Relaxed structures: amorphous Ti53Al47 oxide

A learned potential made each cell by melting and quenching, and DFT then relaxed it at 0 K.

A cell of the glass, with its volume free (Al16O62Ti19), relaxed in r2SCAN+rVV10:
97
Lattice="10.2023 0 0 0 10.2023 0 0 0 10.2023" pbc="T T T"
O 2.621 3.909 0.213
Ti 10.098 7.685 0.313
O 3.977 6.476 0.424
Ti 5.384 7.843 0.499
O 1.717 8.844 0.523
O 3.754 0.959 0.603
O 7.027 8.849 0.619
O 1.146 6.532 0.776
Al 0.024 1.845 0.872
O 8.739 0.868 1.034
Ti 8.595 4.654 0.994
O 8.599 6.526 1.125
O 4.137 8.843 1.474
O 4.639 2.865 1.605
O 9.87 3.427 1.621
Ti 2.597 7.5 1.641
O 7.158 4.012 1.677
Ti 3.198 4.238 1.857
O 9.567 8.627 1.854
Al 7.82 7.923 2.062
O 6.121 7.167 2.207
O 0.759 1.149 2.327
Ti 4.514 0.597 2.426
Al 5.973 3.323 2.749
O 2.594 5.918 2.658
Al 9.378 0.005 2.821
O 1.889 3.63 2.92
O 6.141 1.494 2.968
O 4.876 4.709 3.078
O 3.203 1.148 3.321
Al 0.159 2.757 3.297
O 2.384 8.501 3.281
O 7.781 9.215 3.365
O 8.927 1.638 3.549
Al 1.41 5.199 3.811
Ti 5.644 6.156 3.828
O 0.243 6.607 3.848
O 5.007 9.583 3.944
Al 1.684 0.641 4.102
O 7.533 6.222 4.077
Al 7.388 1.735 4.229
O 0.269 9.723 4.198
O 10.068 4.246 4.347
O 4.119 6.94 4.346
Al 0.939 8.141 4.25
O 6.913 3.396 4.385
Al 6.638 9.351 4.681
O 1.014 2.128 4.798
Ti 3.85 8.536 5.042
Ti 9.001 6.204 5.117
O 2.298 4.917 5.414
O 2.625 0.01 5.641
O 7.193 0.608 5.553
O 5.428 5.196 5.659
O 1.775 7.765 5.75
O 5.936 8.187 5.778
O 3.963 2.768 5.927
O 8.976 7.816 5.943
Ti 0.735 3.512 6.019
Al 6.784 4.155 5.958
Al 3.89 4.51 6.077
O 0.189 5.619 6.409
O 8.034 5.205 6.561
Ti 3.484 1.367 6.908
O 3.765 8.253 6.946
O 9.519 3.024 6.989
O 6.557 2.851 7.087
Al 1.883 9.069 7.063
O 5.075 0.379 7.159
O 1.628 2.231 7.228
Ti 1.819 6.206 7.196
O 0.197 9.885 7.183
Ti 6.789 1.172 7.421
Ti 5.481 8.39 7.638
O 3.537 5.349 7.667
Ti 9.055 8.565 7.681
Al 0.002 1.425 7.829
O 7.287 9.167 7.923
Ti 9.296 5.05 7.986
O 1.092 4.61 8.246
O 1.504 7.616 8.202
O 2.563 0.015 8.272
O 8.494 1.112 8.33
O 3.623 2.407 8.583
O 9.237 6.837 8.605
O 5.73 6.902 8.783
Al 1.966 3.143 8.922
Al 4.544 5.605 9.126
O 4.749 9.052 9.311
O 8.629 4.233 9.443
O 6.287 1.272 9.481
O 0.68 1.962 9.478
O 5.396 4.158 9.534
O 9.397 9.192 9.473
Ti 7.865 0.092 9.878
Ti 4.917 2.492 9.923
Ti 3.117 9.753 9.924

A cell of the glass, with its volume free (Al18O65Ti19), relaxed in r2SCAN+rVV10:
102
Lattice="10.5282 0 0 0 10.5282 0 0 0 10.5282" pbc="T T T"
O 4.951 7.202 0.002
O 4.096 1.864 0.074
Ti 1.606 5.167 0.126
Al 6.631 8.324 0.504
Ti 9.722 9.741 0.504
O 1.654 0.652 0.7
O 1.627 3.462 0.669
O 7.195 6.569 0.835
Ti 0.309 2.169 0.854
O 8.101 9.224 0.896
Ti 4.902 2.94 1.331
O 9.568 3.506 1.279
O 2.316 6.341 1.403
Ti 3.747 8.163 1.401
O 7.726 1.579 1.451
O 5.53 9.097 1.735
O 0.217 9.263 1.933
O 6.518 3.772 2.105
O 2.775 9.277 2.266
Ti 8.233 3.012 2.444
Al 8.013 6.444 2.355
Al 1.497 0.052 2.471
O 0.139 1.442 2.509
O 4.032 4.023 2.55
O 9.708 6.81 2.506
O 5.204 1.613 2.679
O 4.266 6.844 2.829
Al 3.002 5.491 2.889
Al 5.621 10.413 2.91
O 1.391 4.526 3.18
O 8.315 4.992 3.32
Al 10.52 8.218 3.345
O 2.373 1.4 3.375
O 7.034 7.355 3.489
Al 5.604 3.447 3.739
Ti 1.062 2.785 3.812
Ti 10.227 5.312 3.755
O 9.853 3.318 3.962
O 7.048 10.216 4.002
Al 5.438 6.733 4.113
O 0.958 6.932 4.105
O 0.886 9.805 4.201
O 4.457 10.276 4.234
O 7.194 2.686 4.263
O 5.917 5.066 4.513
O 9.199 8.653 4.531
Al 3.642 1.28 4.565
O 3.195 5.551 4.799
O 4.412 2.841 4.948
Al 7.338 1.13 5.043
Ti 7.393 8.561 4.964
O 5.466 8.118 5.229
Ti 7.725 4.91 5.285
O 1.804 3.026 5.43
Al 2.059 6.816 5.415
O 8.996 0.916 5.536
O 9.65 5.426 5.489
Ti 10.323 9.94 5.59
Al 3.268 3.976 5.685
O 2.859 8.256 5.926
Ti 4.205 9.381 5.941
O 7.351 6.571 6.05
O 3.176 0.551 6.119
O 6.289 0.764 6.386
O 7.607 3.863 6.692
O 0.465 0.793 6.834
O 1.438 5.972 6.841
O 0.281 8.634 6.752
O 7.642 8.929 6.828
Al 9.52 1.739 7.069
Al 2.087 0.84 7.414
O 10.087 3.355 7.387
O 3.427 4.287 7.385
Ti 10.352 5.109 7.52
O 4.882 9.557 7.689
Ti 7.545 7.163 7.806
O 4.329 6.989 7.948
Ti 6.735 10.405 7.877
O 9.151 6.523 8.003
O 5.43 2.898 8.119
O 8.379 0.914 8.152
Ti 2.918 5.99 8.153
Al 6.852 3.907 8.269
Ti 0.938 8.566 8.463
O 2.002 10.039 8.616
O 2.71 1.847 8.681
O 6.655 5.642 8.7
Ti 3.99 3.217 9.021
Al 4.715 8.365 9.049
O 0.444 5.101 9.236
O 1.945 7.25 9.191
O 6.635 8.413 9.177
O 7.803 3.215 9.547
O 6.39 0.552 9.58
O 10.094 8.755 9.59
O 3.143 4.941 9.692
Al 2.959 0.469 10.042
Ti 7.85 1.534 10.051
Al 5.961 5.745 10.35
O 3.799 9.375 10.27
O 9.719 0.992 10.359
O 5.279 4.129 10.423

A cell of the glass, with its volume free (Al16O62Ti19), relaxed in r2SCAN+rVV10:
97
Lattice="10.1833 0 0 0 10.1833 0 0 0 10.1833" pbc="T T T"
O 0.062 2.595 0.163
Ti 6.217 3.293 0.188
O 9.618 6.559 0.331
Al 3.251 7.259 0.316
O 0.632 0.239 0.453
O 7.623 1.792 0.699
Al 5.906 6.803 0.79
O 6.078 5.021 1.029
Ti 8.578 8.027 0.981
Al 9.134 3.461 1.306
O 3.902 0.39 1.43
O 4.575 7.763 1.543
O 0.377 4.483 1.726
O 5.326 2.92 1.82
Al 0.633 6.248 1.839
Al 0.876 1.169 1.944
O 2.34 6.805 1.855
O 7.148 7.387 2.006
O 8.766 9.722 2.02
O 2.148 2.429 2.11
Al 3.859 1.994 2.181
Al 7.637 0.909 2.284
O 6.264 9.978 2.251
O 9.812 7.579 2.445
O 9.501 1.971 2.456
O 7.926 3.872 2.554
Ti 6.282 4.464 2.887
Al 3.699 7.1 3.045
Al 1.459 3.886 3.072
O 4.7 5.578 3.114
Ti 4.899 9.773 3.284
O 0.883 10.153 3.264
O 3.195 8.845 3.511
Al 9.68 8.984 3.481
O 0.995 5.603 3.658
O 4.289 1.34 3.752
Al 7.036 7.529 3.754
O 7.443 1.513 3.935
O 7.227 5.833 4.15
O 2.942 3.79 4.194
O 5.354 7.885 4.232
Al 9.048 2.401 4.254
O 0.617 2.956 4.36
O 8.13 8.74 4.436
O 5.596 3.602 4.483
Al 4.241 4.913 4.716
Ti 2.005 9.548 4.652
O 3.157 6.532 4.821
O 0.605 8.315 4.916
O 5.645 10.153 5.079
Ti 5.287 1.979 5.341
Ti 1.2 6.185 5.301
O 9.298 0.945 5.364
O 2.223 0.963 5.411
O 8.481 3.675 5.41
Ti 7.444 0.252 5.549
Ti 2.003 2.79 5.6
Ti 7.853 5.221 5.798
O 9.374 6.349 5.755
O 5.341 5.621 6.005
Ti 4.62 7.49 6.034
O 1.65 4.715 6.25
O 3.252 8.825 6.353
O 6.666 1.668 6.482
O 3.963 2.706 6.505
Ti 9.707 8.022 6.732
Al 9.875 0.9 6.996
O 0.851 2.279 7.036
O 8.186 9.497 7.034
O 1.171 7.138 7.177
O 5.952 7.745 7.265
O 0.647 9.646 7.396
O 3.636 6.281 7.46
O 7.336 5.335 7.667
Ti 2.443 9.453 7.884
Ti 1.999 5.653 8.086
Ti 5.416 5.775 8.07
O 8.805 7.358 8.051
O 3.243 0.835 8.338
Al 3.947 2.698 8.334
O 9.181 1.583 8.432
O 0.008 4.821 8.428
Al 7.25 8.547 8.46
Ti 0.575 3.116 8.704
O 2.406 3.618 8.705
O 5.248 4.044 8.728
Ti 8.622 5.678 9.141
O 5.867 9.483 9.261
O 3.088 8.773 9.463
O 4.718 6.529 9.625
O 4.952 1.938 9.653
O 1.993 6.3 9.676
O 8.451 9.288 9.7
O 7.213 7.113 9.761
Ti 4.435 0.093 9.853
Ti 9.185 0.774 10.072
O 8.085 4.162 10.056

A cell of the glass, with its volume free (Al16O62Ti19), relaxed in r2SCAN+rVV10:
97
Lattice="10.2285 0 0 0 10.2285 0 0 0 10.2285" pbc="T T T"
O 8.659 8.911 0.03
O 0.624 0.521 0.174
Ti 2.119 6.735 0.161
O 5.894 7.737 0.286
Ti 5.097 9.398 0.329
Al 4.46 4.2 0.515
O 0.895 8.178 0.464
O 8.33 6.536 0.573
O 3.341 8.974 0.806
O 2.612 3.569 1.118
Al 6.511 1.624 1.201
O 4.869 2.473 1.206
O 5.988 4.917 1.166
O 8.371 1.545 1.37
Ti 6.738 6.497 1.604
Ti 1.7 9.587 1.556
Ti 9.09 8.193 1.728
O 2.385 1.129 1.762
O 5.737 0.095 1.916
O 1.952 6.057 2.062
O 9.987 3.665 2.223
Ti 1.38 4.274 2.51
O 7.562 8.192 2.507
O 10.1 9.611 2.536
Ti 3.601 2.393 2.621
O 6.902 2.737 2.77
O 5.216 6.877 2.797
Al 8.703 2.561 2.856
O 4.419 4.098 3.085
O 7.575 5.587 3.119
O 2.09 8.58 3.136
O 9.933 6.987 3.173
Ti 6.124 4.251 3.502
Al 5.372 0.038 3.559
O 2.193 3.166 3.798
Ti 1.589 6.995 3.781
O 4.095 1.208 3.966
O 9.319 1.485 4.199
Ti 9.107 5.608 4.172
Al 10.031 10.109 4.22
O 0.871 5.1 4.319
O 4.451 9.019 4.29
O 8.688 3.823 4.447
Ti 4.899 7.196 4.446
O 6.729 0.358 4.582
O 3.181 6.457 4.826
O 1.357 0.203 4.927
O 5.847 3.153 5.138
O 5.811 5.564 5.07
Ti 3.055 10.154 5.206
O 9.062 9.105 5.364
Al 9.448 2.656 5.537
Al 1.93 3.985 5.522
O 6.406 7.838 5.609
Al 7.32 9.295 5.642
O 1.024 7.46 5.658
O 8.618 6.389 5.826
Ti 6.526 1.712 5.978
O 0.654 3.082 6.349
O 3.548 3.585 6.344
Al 5.068 4.478 6.305
Al 9.701 7.753 6.37
O 3.156 8.681 6.391
Al 6.89 6.345 6.515
O 8.119 2.443 6.676
O 3.409 0.835 6.752
Ti 2.607 6.855 6.756
O 1.697 5.276 6.966
O 6.998 10.221 7.042
O 6.584 4.691 7.232
O 4.447 6.162 7.171
O 5.712 1.976 7.543
Ti 3.82 2.445 8.005
Al 7.771 3.703 7.988
O 9.208 4.659 8.064
O 9.403 7.969 8.081
Ti 2.966 9.647 8.067
O 1.234 9.664 8.126
O 6.784 7.024 8.228
Ti 0.685 4.244 8.33
Al 7.176 0.97 8.499
O 2.13 2.972 8.56
O 2.719 7.484 8.564
O 8.941 0.631 8.724
O 4.716 8.894 8.71
Ti 4.84 7.033 8.853
O 4.579 3.638 9.067
Al 10.019 9.485 9.16
O 3.284 0.977 9.3
O 7.626 2.623 9.34
Al 8.143 7.48 9.287
O 1.125 5.538 9.62
O 0.211 2.956 9.822
O 6.226 0.56 9.909
Al 9.159 1.791 10.049
Ti 1.847 1.985 10.195
O 3.917 5.963 10.165

A cell of the glass, with its volume free (Al18O65Ti19), relaxed in r2SCAN+rVV10:
102
Lattice="10.1842 0 0 0 10.1842 0 0 0 10.1842" pbc="T T T"
O 7.841 5.074 0.035
O 0.387 5.548 0.136
O 3.156 5.937 0.113
O 4.191 8.573 0.076
Ti 1.895 9.334 0.089
O 9.721 2.921 0.248
Al 9.907 1.055 0.425
O 1.565 1.222 0.573
O 2.207 3.632 0.727
O 0.037 9.293 0.732
O 5.193 4.749 0.766
Al 9.085 7.948 1.083
O 5.853 0.719 1.202
Al 6.822 4.7 1.427
O 2.028 7.896 1.353
Ti 0.549 4.441 1.493
Al 7.568 0.245 1.569
Ti 3.532 4.647 1.664
O 5.153 7.096 1.707
O 3.241 10.13 1.663
O 7.626 8.645 1.805
O 7.101 3.033 1.925
O 9.127 1.136 2.014
Ti 3.858 8.337 2.077
O 9.571 6.767 2.243
O 3.903 2.607 2.293
Ti 2.405 1.508 2.363
O 1.864 5.367 2.456
O 9.227 4.338 2.698
Ti 5.662 1.938 2.792
Al 8.659 2.643 2.799
O 1.077 2.803 2.922
O 6.943 5.747 2.879
Al 6.553 7.649 2.909
Ti 1.137 7.28 2.953
O 7.127 0.867 3.347
O 4.274 4.969 3.405
O 5.243 8.831 3.381
O 0.691 8.821 3.532
O 2.968 7.519 3.619
Al 8.738 5.904 3.719
O 1.881 0.795 3.987
O 5.926 3.236 4.117
O 7.779 7.469 4.323
O 4.67 1.171 4.362
O 9.095 2.254 4.513
Al 6.053 5.004 4.452
Al 3.593 6.163 4.492
O 0.162 6.315 4.578
Ti 1.007 2.429 4.741
Al 5.074 9.712 4.891
Al 7.909 0.796 4.973
Al 0.792 9.748 5.021
O 7.871 4.807 5.051
O 5.207 6.557 5.123
O 9.164 9.718 5.15
O 2.714 3.105 5.44
Ti 4.585 2.738 5.476
O 6.68 9.69 5.54
O 2.499 5.741 5.787
O 0.287 3.696 6.046
Ti 7.991 8.387 5.968
O 0.842 1.026 6.079
Ti 8.564 3.504 6.177
O 5.299 4.413 6.197
O 1.506 8.489 6.21
O 3.958 9.329 6.151
O 7.346 1.962 6.267
Ti 0.729 6.787 6.258
Al 5.311 6.193 6.915
O 9.316 7.328 6.896
Ti 2.083 4.249 6.985
O 4.767 2.097 7.114
O 6.859 7.116 7.063
Ti 3.067 8.731 7.527
O 8.229 9.712 7.554
Al 0.43 1.489 7.675
O 8.442 4.713 7.734
O 1.131 5.656 7.809
O 9.04 2.217 7.905
O 4.132 7.219 7.896
Al 7.406 1.097 8.019
O 1.579 2.677 8.186
O 3.427 4.283 8.164
Ti 5.076 3.413 8.375
O 5.742 5.343 8.501
O 5.907 0.204 8.588
Ti 7.69 6.474 8.6
O 3.029 10.162 8.787
O 0.384 0.219 8.858
O 6.822 2.716 8.917
O 1.701 8.004 8.943
Al 9.139 9.332 8.975
Ti 8.444 3.593 9.246
Al 1.662 6.297 9.415
O 8.964 7.643 9.505
O 4.197 2.184 9.636
Al 2.453 2.433 9.662
O 6.539 7.383 9.678
Ti 4.78 0.267 9.852
Ti 4.886 6.671 9.869
O 8.242 0.424 9.97
